Relaxed surfaces of ZnAl2GeN4 (I-42m)

Miller indices refer to the conventional cell with roughly a = 4.5 Å, c = 8.8 Å. A slab's termination, or an adsorbate's site, needn't be the most stable one. Unless it was free, the lattice is the bulk crystal's, which may come from another functional.

A (110) slab (8 Al, 4 Ge, 16 N and 4 Zn atoms), relaxed in r2SCAN+rVV10 with the first 16 atoms held:
32
Lattice="5.3746 0 0 -1.683 5.1043 0 0 0 25.0672" pbc="T T F"
N 4.453 0.667 10.12
Al 2.687 0 10.223
Al -0.841 2.552 10.223
N 0.924 3.219 10.326
Zn 0 0 11.798
N 1.905 0.693 11.798
Ge 1.846 2.552 11.798
N 3.63 3.078 11.798
N 0.924 3.219 13.269
Al 2.687 0 13.373
Al -0.841 2.552 13.373
N 4.453 0.667 13.476
Ge 0 0 14.948
N 1.784 0.526 14.948
Zn 1.846 2.552 14.948
N 3.751 3.245 14.948
N 0.888 3.245 6.878
N 4.442 0.675 7.164
Al -0.654 2.467 7.255
Al 1.144 4.953 7.255
Zn 1.833 2.561 8.549
N 1.779 0.548 8.64
N 3.728 3.243 8.64
Ge -1.679 5.101 8.62
N 4.438 0.678 16.417
Al 2.69 0.007 16.559
Al 4.527 2.548 16.559
N 0.89 3.243 16.667
Ge 2.015 2.43 17.868
Zn -1.558 5.014 17.961
N 1.855 0.693 18.076
N 3.614 3.125 18.076

A (102) slab (14 Al, 7 Ge, 28 N and 7 Zn atoms), relaxed in r2SCAN+rVV10:
56
Lattice="4.4543 0 0 0 12.459 0 0 0 23.4543" pbc="T T F"
N 0.919 4.676 6.894
N 1.193 1.652 7.018
N 1.028 7.741 7.143
N 1.113 10.799 7.083
Zn 0.211 0.041 7.155
Al 0.164 3.063 7.221
Ge 0.169 6.191 7.299
Al 0.156 9.326 7.301
Al 2.207 1.51 8.529
N 3.224 9.317 8.51
Ge 2.198 10.896 8.545
N 3.373 3.008 8.62
Zn 2.199 4.611 8.562
N 3.357 6.267 8.623
Al 2.218 7.753 8.609
N 3.259 12.403 8.666
N 1.032 1.504 10.081
N 1.179 10.92 10.149
Ge 4.433 3.026 10.178
N 1.017 4.581 10.249
Al 4.429 6.146 10.215
N 1.154 7.626 10.183
Zn 4.439 9.302 10.182
Al 4.436 12.392 10.155
Zn 2.198 1.452 11.727
N 3.396 3.094 11.717
Al 2.2 4.548 11.734
N 3.232 6.142 11.657
Ge 2.194 7.682 11.727
Al 2.2 10.815 11.72
N 3.396 12.269 11.737
N 3.232 9.221 11.797
Al 4.429 9.218 13.239
N 1.017 10.782 13.205
Al 4.436 2.971 13.3
N 1.179 4.443 13.305
Zn 4.439 6.061 13.272
N 1.154 7.737 13.271
Ge 4.433 12.337 13.276
N 1.032 1.4 13.373
N 3.259 2.96 14.788
Al 2.218 7.61 14.845
N 3.357 9.096 14.831
N 3.373 12.355 14.835
Al 2.207 1.394 14.925
Ge 2.198 4.467 14.91
N 3.224 6.046 14.944
Zn 2.199 10.752 14.892
Al 0.156 6.037 16.154
Ge 0.169 9.172 16.155
Al 0.164 12.3 16.233
Zn 0.211 2.863 16.299
N 1.028 7.622 16.312
N 1.193 1.252 16.437
N 1.113 4.564 16.372
N 0.919 10.688 16.56

A (103) slab (20 Al, 10 Ge, 40 N and 10 Zn atoms), relaxed in r2SCAN+rVV10:
80
Lattice="4.4543 0 0 0 15.951 0 0 0 26.1014" pbc="T T F"
Ge 0.322 2.159 7.074
N 1.035 3.816 7.37
Al 0.24 5.371 7.82
N 2.638 11.231 7.848
N 3.144 14.61 7.848
N 1.176 6.907 7.888
Al 2.203 13.048 7.895
Zn 2.277 0.381 8.122
Zn 0.439 8.637 8.218
N 3.396 2.059 8.398
N 1.436 10.407 8.571
Al 2.283 3.543 8.73
Al 4.299 11.404 8.885
N 3.283 5.135 8.986
N 0.789 13.025 9.031
Ge 2.295 6.691 9.327
Ge 4.299 14.571 9.284
N 0.956 0.108 9.659
N 3.367 8.189 9.721
Al 4.435 1.691 9.965
Al 2.291 9.71 10.102
N 1.199 3.129 10.277
N 3.416 11.109 10.499
Zn 0.047 4.77 10.629
Zn 2.161 12.71 10.67
N 1.258 6.393 10.901
N 3.35 14.342 10.891
Al 2.172 15.779 11.129
Al 0.041 7.808 11.221
N 3.245 1.385 11.393
N 1.061 9.362 11.501
Ge 2.236 2.89 11.811
Ge 0.014 10.845 11.955
N 3.297 4.378 12.21
N 1.026 12.358 12.274
Al 2.257 5.949 12.434
Al 4.428 13.922 12.388
N 3.442 7.384 12.749
N 1.16 15.377 12.651
Zn 0.003 1.043 12.992
Zn 2.23 8.982 13.109
N 1.215 2.64 13.353
N 3.387 10.598 13.451
Al 0.03 4.075 13.667
Al 2.201 12.054 13.714
N 3.253 13.617 13.827
N 1.07 5.647 13.891
Ge 2.241 15.131 14.146
Ge 0.008 7.135 14.29
N 3.288 0.662 14.6
N 1.018 8.639 14.708
Al 2.268 2.216 14.88
Al 4.399 10.196 14.972
N 3.485 3.631 15.2
N 1.122 11.633 15.211
Zn 4.388 13.266 15.431
Zn 2.274 5.254 15.472
N 1.189 14.867 15.603
N 3.426 6.895 15.824
Al 0.064 0.315 15.999
Al 2.208 8.334 16.136
N 1.14 1.835 16.38
N 3.183 9.917 16.442
Ge 0.068 3.333 16.775
Ge 2.072 11.405 16.817
N 1.056 4.89 17.116
N 3.016 12.95 17.07
Al 2.072 14.572 17.217
Al 0.056 6.481 17.372
N 3.663 15.568 17.531
N 1.169 7.966 17.703
Zn 2.666 1.387 17.883
Zn 0.05 9.643 17.979
N 3.403 3.118 18.214
Al 4.43 12.927 18.207
Al 2.467 4.654 18.281
N 0.917 11.365 18.253
N 0.411 14.744 18.253
N 3.262 6.208 18.731
Ge 2.549 7.865 19.028

A (110) slab (12 Al, 6 Ge, 24 N and 6 Zn atoms), relaxed in r2SCAN+rVV10 with the first 16 atoms held:
48
Lattice="5.3746 0 0 -1.683 5.1043 0 0 0 31.3666" pbc="T T F"
N 0.924 3.219 13.269
Al 2.687 0 13.373
Al -0.841 2.552 13.373
N 4.453 0.667 13.476
Ge 0 0 14.948
N 1.784 0.526 14.948
Zn 1.846 2.552 14.948
N 3.751 3.245 14.948
N 4.453 0.667 16.419
Al 2.687 0 16.522
Al -0.841 2.552 16.522
N 0.924 3.219 16.626
Zn 0 0 18.097
N 1.905 0.693 18.097
Ge 1.846 2.552 18.097
N 3.63 3.078 18.097
N 0.888 3.245 6.88
N 4.453 0.666 7.165
Al -0.649 2.459 7.261
Al 1.153 4.95 7.261
Zn 1.837 2.559 8.544
N 1.789 0.547 8.646
N 3.733 3.234 8.646
Ge -1.666 5.092 8.617
N 4.467 0.656 10.113
Al 2.694 0.004 10.237
Al 4.532 2.545 10.237
N 0.921 3.221 10.315
N 1.906 0.697 11.8
Ge 1.84 2.556 11.789
N 3.627 3.076 11.8
Zn -1.681 5.103 11.796
N 0.923 3.219 19.572
Al 2.686 0.002 19.675
Al 4.531 2.553 19.675
N 4.451 0.668 19.772
Ge 5.372 0.002 21.243
N 1.784 0.524 21.246
Zn 1.852 2.548 21.229
N 3.752 3.246 21.246
N 4.437 0.678 22.713
Al 2.69 0.005 22.856
Al 4.529 2.548 22.856
N 0.893 3.241 22.959
Ge 2.016 2.429 24.161
Zn -1.558 5.014 24.256
N 1.856 0.693 24.372
N 3.615 3.125 24.372

A (102) slab (22 Al, 11 Ge, 44 N and 11 Zn atoms), relaxed in r2SCAN+rVV10 with the first 28 atoms held:
88
Lattice="4.4543 0 0 0 12.459 0 0 0 29.6822" pbc="T T F"
N 3.414 12.267 11.743
N 3.268 9.221 11.813
N 1.041 10.779 13.198
Al 0 2.974 13.284
N 1.187 4.445 13.3
Zn 0 6.089 13.284
N 1.187 7.733 13.268
Al 0 9.204 13.284
Ge 0 12.319 13.284
N 1.041 1.399 13.37
Al 2.227 1.382 14.841
N 3.268 2.957 14.755
Ge 2.227 4.497 14.841
Al 2.227 7.611 14.841
Zn 2.227 10.726 14.841
N 3.414 12.37 14.825
N 3.268 6.036 14.927
N 3.414 9.082 14.857
N 1.041 7.594 16.312
N 1.187 1.26 16.414
Zn 0 2.904 16.398
N 1.187 4.548 16.382
Al 0 6.019 16.398
Ge 0 9.134 16.398
Al 0 12.248 16.398
N 1.041 10.673 16.484
N 3.414 9.185 17.939
N 3.268 12.231 17.869
N 0.94 4.675 6.894
N 1.212 1.65 7.018
N 1.052 7.741 7.143
N 1.135 10.799 7.084
Zn 0.231 0.038 7.158
Al 0.184 3.063 7.218
Ge 0.192 6.193 7.298
Al 0.178 9.326 7.305
Al 2.228 1.509 8.528
N 3.248 9.317 8.514
Ge 2.22 10.895 8.547
N 3.392 3.008 8.617
Zn 2.221 4.613 8.558
N 3.38 6.267 8.621
Al 2.242 7.754 8.611
N 3.281 12.404 8.669
N 1.051 1.504 10.083
Ge 4.452 3.027 10.172
N 1.035 4.581 10.247
Al 4.453 6.15 10.215
N 1.181 7.627 10.184
Zn 0.008 9.301 10.196
N 1.203 10.919 10.15
Al 0.002 12.388 10.159
Zn 2.223 1.446 11.716
N 3.413 3.096 11.711
Al 2.221 4.556 11.722
N 3.255 6.141 11.652
Ge 2.223 7.687 11.73
Al 2.226 10.805 11.721
Ge 2.223 1.306 17.952
N 3.255 2.852 18.031
Al 2.221 4.437 17.96
N 3.413 5.897 17.971
Zn 2.223 7.547 17.966
Al 2.226 10.647 17.962
N 1.035 4.412 19.436
N 1.181 1.366 19.498
Al 4.453 2.843 19.467
Ge 4.452 5.966 19.511
Al 0.002 9.065 19.523
N 1.203 10.533 19.532
Zn 0.008 12.151 19.486
N 1.051 7.49 19.599
N 3.281 9.048 21.013
Al 2.242 1.239 21.071
N 3.38 2.726 21.061
Zn 2.221 4.38 21.124
N 3.392 5.985 21.066
Ge 2.22 10.557 21.135
Al 2.228 7.485 21.154
N 3.248 12.135 21.168
Ge 0.192 2.801 22.384
Al 0.178 12.127 22.377
N 1.052 1.252 22.539
Al 0.184 5.93 22.464
Zn 0.231 8.955 22.524
N 1.135 10.653 22.598
N 1.212 7.343 22.664
N 0.94 4.318 22.789
